Relaxed crystal structures

Zr3N (R-3c), relaxed in r2SCAN-L:
{"group": "R-3c", "cell": {"a": 5.663, "c": 15.754}, "sites": [["Zr", "18e", 0.3472, 0, 0.25], ["N", "6b", 0, 0, 0]]}
